Relaxed structures from a DFT study of these cases:
- an N vacancy with added H near the interface of Si3N4 on Si(001)
- an N vacancy near the interface of Si3N4 on Si(001)

They can include metastable forms and reference structures, such as a clean host or a free molecule. Learned potentials proposed many of the starting structures, and made any amorphous part.

A periodic cell (H19N71Si163, charge +1, net moment 1 μB), relaxed in r2SCAN:
253
Lattice="11.5491 0 0 0 11.5491 0 0.5542 0.4135 28.1478" pbc="T T T"
N 6.859 3.531 0.019
Si 6.569 8.953 0.045
N 11.401 5.026 0.076
N 6.565 10.641 0.12
H 0.102 5.994 0.244
N 4.039 3.934 0.459
N 4.166 0.227 0.57
Si 9.721 0.456 0.792
Si 9.929 4.557 0.975
Si 9.722 8.462 0.975
Si 2.481 3.463 1.138
Si 5.642 3.802 1.207
Si 2.559 11.523 1.236
Si 2.822 7.732 1.319
Si 5.655 11.421 1.409
Si 5.216 7.839 1.544
Si 9.978 2.372 2.208
Si 2.132 5.671 2.333
Si 9.777 6.391 2.372
Si 5.893 5.813 2.5
Si 9.637 10.209 2.477
Si 6.002 1.925 2.57
Si 2.175 9.643 2.571
Si 2.277 1.812 2.7
Si 5.726 9.685 2.925
Si 8.047 2.174 3.713
Si 0.196 6.069 3.691
Si 0.213 2.16 3.778
Si 7.881 6.059 3.763
Si 0.11 9.896 3.756
Si 3.975 5.783 3.878
Si 7.834 9.859 3.947
Si 4.157 1.945 4.046
Si 3.85 9.746 4.214
Si 0.2 4.123 5.097
Si 7.944 4.091 5.105
Si 0.183 7.94 5.13
Si 0.181 0.238 5.179
Si 7.908 0.285 5.212
Si 7.867 7.898 5.231
Si 4.062 3.942 5.292
Si 3.964 7.712 5.309
Si 4.019 0.137 5.482
Si 6.037 4.051 6.549
Si 9.847 4.075 6.499
Si 9.826 7.877 6.539
Si 9.827 0.199 6.581
Si 2.08 4.049 6.552
Si 2.037 7.864 6.603
Si 5.947 7.857 6.588
Si 2.028 0.221 6.674
Si 6.028 0.207 6.668
Si 9.835 2.169 7.897
Si 2.077 5.951 7.949
Si 5.99 5.953 7.947
Si 9.838 5.965 7.916
Si 9.83 9.792 7.928
Si 2.059 2.172 7.972
Si 5.997 2.166 7.965
Si 2.087 9.789 7.958
Si 5.992 9.78 7.955
Si 4.03 2.177 9.278
Si 7.935 2.172 9.293
Si 11.707 2.173 9.332
Si 0.183 5.954 9.321
Si 4.034 5.98 9.275
Si 7.918 5.969 9.291
Si 0.188 9.774 9.332
Si 4.041 9.803 9.286
Si 7.91 9.776 9.311
Si 4.044 0.21 10.58
Si 7.921 0.213 10.586
Si 11.74 0.201 10.611
Si 4.027 4.091 10.665
Si 7.909 4.085 10.689
Si 11.738 4.083 10.724
Si 11.752 7.846 10.721
Si 4.047 7.88 10.678
Si 7.915 7.857 10.695
Si 2.13 0.235 11.939
Si 5.98 0.249 11.903
Si 5.95 4.099 12.02
Si 5.974 7.862 12.05
Si 9.828 11.706 11.957
Si 2.136 4.109 12.072
Si 9.819 4.098 12.07
Si 9.826 7.835 12.082
Si 2.143 7.87 12.092
Si 6.054 9.888 13.242
Si 2.174 2.135 13.333
Si 5.92 2.144 13.304
Si 9.83 2.091 13.26
Si 2.108 9.891 13.313
Si 9.834 9.802 13.354
Si 5.942 5.953 13.497
Si 9.806 5.964 13.543
Si 2.169 5.969 13.562
Si 7.887 2.027 14.535
Si 4.114 10.008 14.503
Si 11.761 2.077 14.582
Si 7.913 9.771 14.689
Si 11.757 9.839 14.725
Si 4.05 2.225 14.772
Si 7.838 5.877 14.899
Si 11.764 6.007 14.908
Si 4.093 6.002 15.022
Si 4.125 0.261 16.039
Si 11.634 0.261 16.044
Si 11.678 3.896 16.03
Si 4.164 8.247 15.953
Si 7.926 11.745 15.964
Si 7.888 3.766 16.055
Si 7.797 7.886 16.139
Si 11.854 8.011 16.221
Si 4.122 3.942 16.466
H 9.633 9.808 17.159
Si 2.105 11.611 17.187
Si 9.805 3.189 17.28
Si 9.765 8.315 17.298
Si 9.73 0.726 17.398
Si 2.382 8.628 17.373
Si 6.082 11.704 17.389
Si 1.937 3.775 17.474
Si 5.933 8.538 17.466
Si 6.213 3.239 17.643
N 6.091 10.14 18.183
N 2.098 10.21 18.229
N 6.29 1.567 18.447
N 2.782 7.381 18.517
N 5.664 7.376 18.73
H 6.417 6.702 18.844
H 0.548 0.946 18.877
N 9.789 4.024 18.856
H 11.608 7.164 18.87
H 6.812 10.09 18.918
N 6.662 4.337 18.955
N 1.355 4.464 18.97
N 4.028 5.085 19.431
Si 4.197 6.819 19.402
Si 1.37 7.322 19.526
N 11.084 9.914 19.496
Si 9.804 8.68 19.607
Si 9.823 11.132 19.569
Si 8.231 4.065 19.693
Si 11.309 4.177 19.742
Si 1.218 10.156 19.782
N 8.644 9.968 20.072
Si 6.415 1.679 20.222
Si 5.374 4.283 20.192
Si 2.494 4.894 20.28
Si 11.935 1.134 20.362
N 1.66 8.729 20.501
N 7.814 2.623 20.637
N 11.91 2.8 20.616
N 5.096 2.687 20.697
N 10.351 0.614 20.798
N 1.753 6.33 20.81
H 3.998 10.275 20.871
N 1.524 11.48 20.91
N 9.302 7.723 20.981
H 9.749 1.375 21.11
N 8.402 5.045 21.102
H 6.09 8.63 21.066
N 10.976 5.035 21.242
N 4.162 7.16 21.175
N 5.991 0.537 21.493
Si 2.588 7.735 21.521
H 6.521 5.781 21.602
Si 8.32 9.155 21.605
N 5.785 5.087 21.665
Si 9.623 6.131 21.689
N 3.09 4.352 21.811
N 6.596 9.172 21.764
N 3.983 10.382 21.887
Si 11.231 3.48 22.043
Si 8.267 3.601 22.026
Si 4.884 1.77 22.157
Si 4.292 5.696 22.216
Si 5.698 10.549 22.301
Si 2.652 11.444 22.282
N 3.173 1.549 22.37
N 9.76 2.814 22.42
H 11.592 8.783 22.512
Si 2.51 3.08 22.839
H 11.015 11.494 22.815
N 11.311 7.961 23.036
N 2.412 8.083 23.107
N 0.818 3.007 23.191
N 8.963 9.516 23.219
N 9.313 6.393 23.422
N 7.957 3.804 23.737
N 5.444 2.019 23.808
Si 9.826 8.07 23.833
N 10.899 11.488 23.829
N 8.224 0.934 23.851
Si 9.083 2.416 23.934
N 4.224 5.937 23.913
Si 1.108 7.417 23.923
N 2.116 10.821 23.851
N 6.054 10.81 24.003
N 1.365 5.773 24.065
H 4.451 7.909 24.242
Si 9.23 11.065 24.176
Si 2.676 9.225 24.341
Si 6.59 0.868 24.443
N 3.082 3.516 24.37
H 0.604 5.264 24.51
Si 8.395 5.322 24.492
Si 2.828 5.192 24.739
N 4.311 8.805 24.699
Si 11.981 2.728 24.83
Si 0.801 11.521 24.794
N 7.05 6.304 24.884
Si 5.504 5.633 25.018
N 10.275 2.501 25.081
Si 4.471 2.785 25.065
N 1.406 8.406 25.328
Si 5.565 9.757 25.295
N 1.292 1.476 25.531
N 10.103 8.388 25.554
N 5.241 4.131 25.783
N 11.955 4.079 25.881
N 8.809 10.827 25.85
N 9.124 4.882 26.017
N 6.582 1.004 26.183
N 11.902 10.693 26.164
N 3.927 1.722 26.308
Si 10.318 3.721 26.254
N 6.987 8.835 26.284
Si 11.672 9.016 26.274
Si 6.772 7.073 26.447
Si 8.825 9.217 26.355
N 2.816 5.334 26.476
N 4.753 10.572 26.523
N 5.197 6.511 26.565
Si 2.309 1.71 26.938
Si 5.042 0.628 26.998
H 4.048 10.03 27.006
Si 8.01 11.935 27.027
Si 1.419 4.57 27.147
Si 4.443 5.057 27.065
H 10.291 3.261 27.639
Si 8.588 5.082 27.685
N 7.795 6.582 27.69
Si 12.01 11.062 27.838
N 9.05 1.328 27.886
N 2.059 3.179 27.929
H 2.998 8.335 28.036
N 11.616 9.227 28.04
N 2.046 11.88 27.996
H 7.751 2.977 28.11
H 8.387 7.312 28.077
N 8.85 8.999 28.065

A periodic cell (H19N71Si163, charge +2), relaxed in r2SCAN:
253
Lattice="11.5491 0 0 0 11.5491 0 0.5542 0.4135 28.1478" pbc="T T T"
N 6.828 3.503 0.027
N 11.379 4.999 0.057
Si 6.546 8.928 0.06
N 6.546 10.618 0.131
H 0.075 5.969 0.216
N 4.013 3.922 0.462
N 4.15 0.217 0.579
Si 9.703 0.438 0.796
Si 9.918 4.526 0.973
Si 9.701 8.435 0.99
Si 2.453 3.451 1.137
Si 5.615 3.788 1.215
Si 2.543 11.517 1.248
Si 2.802 7.729 1.33
Si 5.639 11.408 1.418
Si 5.194 7.827 1.558
Si 9.968 2.358 2.213
Si 2.114 5.669 2.339
Si 9.765 6.367 2.371
Si 5.877 5.803 2.506
Si 9.623 10.197 2.481
Si 5.987 1.918 2.579
Si 2.161 9.641 2.585
Si 2.261 1.81 2.708
Si 5.714 9.677 2.936
Si 8.037 2.18 3.714
Si 0.183 6.072 3.699
Si 0.201 2.167 3.789
Si 7.869 6.06 3.765
Si 0.097 9.903 3.767
Si 3.96 5.788 3.884
Si 7.823 9.867 3.953
Si 4.143 1.954 4.052
Si 3.839 9.753 4.225
Si 0.195 4.134 5.11
Si 7.939 4.099 5.109
Si 0.175 7.949 5.14
Si 0.173 0.249 5.189
Si 7.902 0.298 5.213
Si 7.864 7.906 5.231
Si 4.056 3.952 5.3
Si 3.959 7.72 5.317
Si 4.01 0.149 5.487
Si 9.839 4.097 6.509
Si 9.818 7.897 6.548
Si 9.819 0.222 6.587
Si 2.079 4.071 6.565
Si 6.035 4.07 6.552
Si 2.035 7.882 6.614
Si 5.947 7.88 6.589
Si 2.023 0.244 6.682
Si 6.024 0.233 6.665
Si 9.832 2.193 7.905
Si 5.998 5.979 7.945
Si 9.833 5.99 7.928
Si 9.825 9.82 7.934
Si 2.063 2.196 7.983
Si 5.998 2.189 7.968
Si 2.087 5.974 7.967
Si 2.09 9.815 7.964
Si 5.996 9.812 7.952
Si 4.039 2.211 9.288
Si 7.932 2.204 9.3
Si 11.708 2.207 9.335
Si 0.184 5.987 9.326
Si 4.059 6.019 9.286
Si 7.911 6.006 9.306
Si 0.187 9.811 9.332
Si 4.051 9.846 9.283
Si 7.907 9.821 9.319
Si 4.06 0.247 10.592
Si 11.745 0.24 10.613
Si 7.927 0.256 10.608
Si 4.066 4.129 10.674
Si 7.908 4.116 10.697
Si 11.743 4.118 10.728
Si 4.073 7.934 10.679
Si 7.905 7.907 10.701
Si 11.753 7.888 10.716
Si 2.138 0.281 11.936
Si 5.989 0.292 11.934
Si 9.844 0.211 11.971
Si 2.163 4.174 12.046
Si 5.976 4.123 12.067
Si 9.817 4.138 12.069
Si 2.16 7.931 12.064
Si 5.979 7.94 12.087
Si 9.82 7.894 12.068
Si 9.852 2.148 13.283
Si 2.225 2.207 13.296
Si 2.119 9.935 13.307
Si 6.073 9.967 13.318
Si 5.965 2.16 13.373
Si 9.837 9.851 13.355
Si 2.185 6.04 13.525
Si 5.956 6.014 13.503
Si 9.78 6.023 13.512
Si 11.833 2.206 14.542
Si 4.094 10.069 14.542
Si 7.949 2.035 14.621
Si 11.764 9.88 14.703
Si 4.047 2.258 14.8
Si 11.756 6.122 14.818
Si 7.965 9.863 14.757
Si 7.842 5.965 14.914
Si 4.092 6.068 15.001
Si 11.737 0.353 15.927
Si 7.868 3.845 16.046
Si 11.681 4.063 15.968
Si 4.159 8.288 15.968
Si 8.078 0.237 16.142
Si 4.134 0.309 16.114
Si 7.819 7.969 16.18
Si 11.815 8.049 16.209
Si 4.144 4.011 16.46
Si 9.822 3.377 17.218
Si 2.06 11.562 17.24
Si 2.33 8.566 17.346
H 9.727 9.898 17.334
Si 10.039 0.981 17.413
Si 1.931 4.183 17.407
Si 9.77 8.392 17.382
Si 6.123 11.719 17.414
Si 5.925 8.569 17.487
Si 6.215 3.265 17.657
N 1.916 10.138 18.206
N 6.061 10.165 18.224
N 6.264 1.594 18.442
H 1.542 1.246 18.54
N 2.776 7.312 18.479
N 5.652 7.376 18.717
N 9.758 4.116 18.829
H 11.646 7.226 18.901
N 6.647 4.346 18.974
N 1.332 4.495 18.985
H 6.461 6.811 18.958
H 6.734 10.107 19
N 10.59 0.629 19.077
N 4.015 5.061 19.441
Si 4.205 6.792 19.393
Si 1.413 7.326 19.554
Si 8.211 4.046 19.697
Si 11.258 4.197 19.728
Si 9.712 8.625 19.718
Si 0.537 1.192 19.843
Si 1.173 10.067 19.832
N 11.06 9.697 19.953
Si 6.401 1.649 20.217
Si 5.366 4.252 20.207
N 8.613 9.969 20.23
Si 9.978 11.02 20.232
Si 2.489 4.897 20.308
N 11.824 2.716 20.466
N 1.863 8.731 20.478
N 7.814 2.567 20.588
N 5.083 2.655 20.693
N 1.755 6.331 20.843
H 3.955 10.241 20.837
N 1.391 11.526 20.779
N 9.147 7.622 21.026
N 8.402 4.949 21.143
N 4.199 7.114 21.181
N 10.964 4.943 21.266
H 5.915 8.433 21.314
N 5.968 0.5 21.485
Si 2.646 7.711 21.548
H 10.049 11.758 21.497
N 5.781 5.028 21.688
H 6.552 5.683 21.655
Si 9.589 6.053 21.737
Si 8.206 9.056 21.695
N 3.083 4.323 21.811
N 6.488 9.113 21.815
N 3.909 10.384 21.847
Si 11.202 3.317 21.975
Si 8.298 3.47 22.008
Si 4.868 1.737 22.15
Si 4.301 5.649 22.233
Si 2.578 11.454 22.228
N 3.145 1.529 22.32
Si 5.627 10.527 22.307
N 9.76 2.624 22.381
H 11.531 8.749 22.516
Si 2.494 3.05 22.828
H 11.026 11.362 22.865
N 11.272 7.906 23.02
N 0.806 2.93 23.133
N 2.397 8.057 23.113
N 8.904 9.43 23.272
N 9.317 6.315 23.463
N 7.997 3.714 23.715
N 5.413 1.988 23.802
N 2.047 10.803 23.788
N 8.194 0.862 23.869
Si 9.096 2.318 23.925
N 4.208 5.906 23.917
Si 1.084 7.385 23.91
Si 9.806 8 23.868
N 10.858 11.409 23.863
N 1.352 5.742 24.041
N 5.991 10.792 24.008
Si 9.186 10.994 24.207
H 4.392 7.872 24.295
Si 2.637 9.215 24.33
N 3.05 3.481 24.363
Si 6.558 0.836 24.453
H 0.581 5.225 24.456
Si 8.384 5.231 24.504
Si 2.805 5.163 24.736
N 4.269 8.793 24.704
Si 11.986 2.697 24.798
Si 0.772 11.492 24.806
N 7.044 6.231 24.883
Si 5.489 5.591 25.022
N 10.288 2.442 25.065
Si 4.441 2.75 25.066
N 1.37 8.387 25.309
Si 5.533 9.729 25.307
N 1.284 1.445 25.52
N 10.09 8.347 25.578
N 11.947 4.048 25.846
N 5.21 4.093 25.783
N 8.79 10.784 25.88
N 9.101 4.79 26.028
N 6.56 0.974 26.189
N 11.912 10.661 26.182
N 3.905 1.687 26.307
Si 10.32 3.653 26.251
N 6.966 8.794 26.284
Si 11.654 8.988 26.288
Si 6.765 7.03 26.441
Si 8.803 9.172 26.377
N 2.795 5.312 26.466
N 4.734 10.542 26.544
N 5.184 6.479 26.556
Si 2.288 1.684 26.941
Si 5.022 0.603 27.009
H 4.033 10.001 27.032
Si 7.99 11.907 27.04
Si 1.396 4.542 27.13
Si 4.419 5.031 27.064
H 10.348 3.212 27.643
Si 8.572 5.032 27.689
N 7.796 6.54 27.675
N 9.033 1.309 27.885
N 2.039 3.159 27.921
Si 11.998 11.036 27.856
H 2.983 8.338 28.046
N 2.029 11.863 28.01
H 7.71 2.945 28.122
H 8.366 7.272 28.089
N 8.824 8.963 28.085
N 11.594 9.201 28.053

A periodic cell (H19N71Si163, charge +1, net moment 1 μB), relaxed in r2SCAN:
253
Lattice="11.5491 0 0 0 11.5491 0 0.5542 0.4135 28.1478" pbc="T T T"
N 6.857 3.529 0.018
Si 6.57 8.95 0.047
N 11.399 5.021 0.07
N 6.566 10.639 0.121
H 0.1 5.989 0.237
N 4.038 3.932 0.46
N 4.167 0.225 0.57
Si 9.722 0.454 0.793
Si 9.93 4.553 0.975
Si 9.722 8.459 0.977
Si 2.479 3.461 1.138
Si 5.642 3.8 1.208
Si 2.56 11.522 1.237
Si 2.824 7.731 1.32
Si 5.657 11.419 1.409
Si 5.218 7.838 1.545
Si 9.979 2.37 2.209
Si 2.133 5.671 2.334
Si 9.778 6.388 2.371
Si 5.894 5.812 2.501
Si 9.638 10.207 2.478
Si 6.003 1.924 2.57
Si 2.176 9.642 2.573
Si 2.278 1.811 2.7
Si 5.728 9.684 2.926
Si 8.049 2.174 3.713
Si 0.197 6.069 3.692
Si 0.214 2.16 3.779
Si 7.882 6.058 3.764
Si 0.111 9.896 3.758
Si 3.976 5.783 3.879
Si 7.836 9.859 3.948
Si 4.158 1.945 4.046
Si 3.852 9.746 4.216
Si 0.202 4.123 5.098
Si 7.946 4.091 5.106
Si 0.184 7.94 5.132
Si 0.182 0.238 5.181
Si 7.909 0.286 5.213
Si 7.869 7.898 5.232
Si 4.064 3.942 5.293
Si 3.967 7.712 5.312
Si 4.02 0.138 5.482
Si 6.039 4.051 6.55
Si 9.849 4.076 6.499
Si 9.827 7.879 6.541
Si 9.829 0.201 6.582
Si 2.082 4.05 6.553
Si 2.039 7.865 6.604
Si 5.95 7.858 6.592
Si 2.03 0.223 6.675
Si 6.03 0.209 6.668
Si 9.837 2.171 7.898
Si 5.995 5.952 7.95
Si 9.84 5.966 7.916
Si 9.83 9.796 7.93
Si 2.061 2.173 7.973
Si 6 2.168 7.966
Si 2.08 5.952 7.95
Si 2.089 9.791 7.96
Si 5.995 9.784 7.957
Si 4.033 2.178 9.279
Si 7.937 2.174 9.295
Si 11.709 2.174 9.333
Si 0.185 5.956 9.321
Si 4.038 5.983 9.277
Si 7.923 5.969 9.293
Si 0.189 9.778 9.332
Si 4.044 9.807 9.286
Si 7.912 9.782 9.316
Si 4.046 0.214 10.583
Si 7.927 0.221 10.596
Si 11.742 0.205 10.614
Si 4.034 4.092 10.665
Si 7.914 4.084 10.694
Si 11.74 4.085 10.724
Si 4.051 7.884 10.678
Si 7.918 7.858 10.693
Si 11.752 7.85 10.718
Si 2.132 0.236 11.943
Si 5.981 0.25 11.909
Si 5.954 4.096 12.024
Si 5.979 7.868 12.048
Si 9.835 11.713 11.968
Si 2.14 4.112 12.069
Si 9.825 4.095 12.076
Si 2.143 7.883 12.085
Si 9.825 7.851 12.079
Si 6.062 9.887 13.245
Si 2.18 2.142 13.333
Si 5.927 2.144 13.315
Si 9.848 2.096 13.281
Si 2.108 9.894 13.32
Si 9.848 9.809 13.364
Si 2.165 5.978 13.546
Si 5.945 5.956 13.492
Si 9.793 5.974 13.529
Si 7.897 2.017 14.545
Si 4.122 10.012 14.496
Si 11.787 2.069 14.609
Si 7.921 9.781 14.694
Si 11.758 9.868 14.738
Si 4.047 2.208 14.779
Si 7.835 5.883 14.9
Si 11.754 6.043 14.88
Si 4.085 6.025 15.006
Si 11.642 3.934 16.005
Si 4.156 8.258 15.958
Si 7.97 11.746 15.989
Si 4.134 11.783 16.036
Si 11.73 0.263 16.095
Si 7.884 3.765 16.05
Si 7.795 7.892 16.14
Si 11.853 8.024 16.218
Si 4.136 3.959 16.45
H 9.631 9.804 17.168
Si 9.797 3.19 17.284
Si 9.763 8.311 17.299
Si 2.18 11.666 17.327
Si 9.797 0.73 17.416
Si 1.917 4.077 17.412
Si 2.37 8.628 17.381
Si 6.098 11.703 17.375
Si 5.929 8.543 17.466
Si 6.216 3.238 17.648
N 6.099 10.143 18.182
H 2.285 1.294 18.268
N 2.127 10.176 18.256
N 6.285 1.571 18.443
N 2.761 7.363 18.518
N 5.649 7.377 18.727
N 9.773 4.041 18.851
H 6.41 6.717 18.863
H 11.597 7.156 18.885
H 6.832 10.09 18.905
N 6.653 4.341 18.957
N 1.343 4.475 18.975
N 4.016 5.082 19.433
Si 4.185 6.819 19.402
Si 1.357 7.328 19.543
N 11.086 9.895 19.501
Si 9.801 8.669 19.607
Si 9.839 11.126 19.573
Si 8.22 4.071 19.695
Si 11.284 4.174 19.737
Si 1.219 10.155 19.78
N 8.647 9.96 20.069
Si 6.413 1.677 20.218
Si 5.367 4.28 20.193
Si 2.493 4.898 20.297
Si 11.898 1.1 20.351
N 1.651 8.727 20.518
N 7.812 2.623 20.634
N 11.888 2.78 20.577
N 5.095 2.684 20.697
N 1.745 6.328 20.822
N 10.325 0.582 20.851
H 3.999 10.273 20.869
N 1.517 11.476 20.912
N 9.3 7.715 20.985
H 9.72 1.354 21.135
N 8.399 5.043 21.108
H 6.096 8.638 21.052
N 10.973 5.022 21.239
N 4.157 7.156 21.175
N 5.994 0.535 21.491
Si 2.585 7.736 21.529
H 6.52 5.778 21.598
Si 8.323 9.153 21.604
N 5.782 5.086 21.662
Si 9.621 6.127 21.693
N 3.09 4.346 21.816
N 6.598 9.169 21.763
N 3.985 10.379 21.886
Si 11.23 3.462 22.028
Si 8.266 3.596 22.026
Si 4.888 1.766 22.157
Si 4.293 5.697 22.22
Si 5.701 10.546 22.299
Si 2.656 11.441 22.285
N 3.177 1.544 22.37
N 9.758 2.808 22.418
H 11.594 8.774 22.51
Si 2.513 3.071 22.84
H 11.014 11.484 22.817
N 11.313 7.956 23.039
N 2.417 8.077 23.116
N 0.819 2.991 23.175
N 8.963 9.51 23.22
N 9.316 6.387 23.426
N 7.959 3.799 23.737
N 5.446 2.016 23.808
Si 9.828 8.066 23.835
N 10.9 11.48 23.832
N 8.225 0.929 23.851
Si 9.083 2.41 23.934
N 4.226 5.932 23.915
Si 1.109 7.414 23.928
N 2.119 10.817 23.854
N 6.055 10.806 24.003
N 1.366 5.768 24.063
H 4.454 7.908 24.241
Si 9.232 11.059 24.177
Si 2.678 9.221 24.347
Si 6.591 0.864 24.444
N 3.08 3.51 24.371
H 0.605 5.258 24.504
Si 8.397 5.316 24.494
Si 2.828 5.188 24.74
N 4.314 8.802 24.703
Si 11.984 2.722 24.822
Si 0.802 11.515 24.796
N 7.052 6.298 24.886
Si 5.506 5.628 25.02
N 10.278 2.496 25.077
Si 4.471 2.78 25.066
N 1.407 8.401 25.334
Si 5.568 9.754 25.296
N 1.293 1.472 25.528
N 10.104 8.384 25.556
N 5.24 4.126 25.784
N 11.959 4.074 25.872
N 8.809 10.823 25.851
N 9.126 4.874 26.018
N 6.583 1.001 26.184
N 11.903 10.689 26.167
N 3.928 1.717 26.307
Si 10.323 3.715 26.251
N 6.989 8.831 26.284
Si 11.672 9.013 26.277
Si 6.774 7.069 26.448
Si 8.826 9.214 26.357
N 2.816 5.331 26.475
N 4.756 10.569 26.524
N 5.199 6.506 26.566
Si 2.309 1.707 26.937
Si 5.043 0.625 26.999
H 4.052 10.026 27.007
Si 8.012 11.932 27.027
Si 1.419 4.565 27.144
Si 4.443 5.053 27.066
H 10.304 3.256 27.638
Si 8.589 5.077 27.686
N 7.799 6.578 27.689
Si 12.011 11.058 27.841
N 9.051 1.326 27.885
N 2.059 3.176 27.928
H 3.001 8.334 28.037
N 11.616 9.224 28.043
N 2.047 11.877 27.997
H 7.746 2.973 28.109
H 8.389 7.308 28.077
N 8.851 8.996 28.067
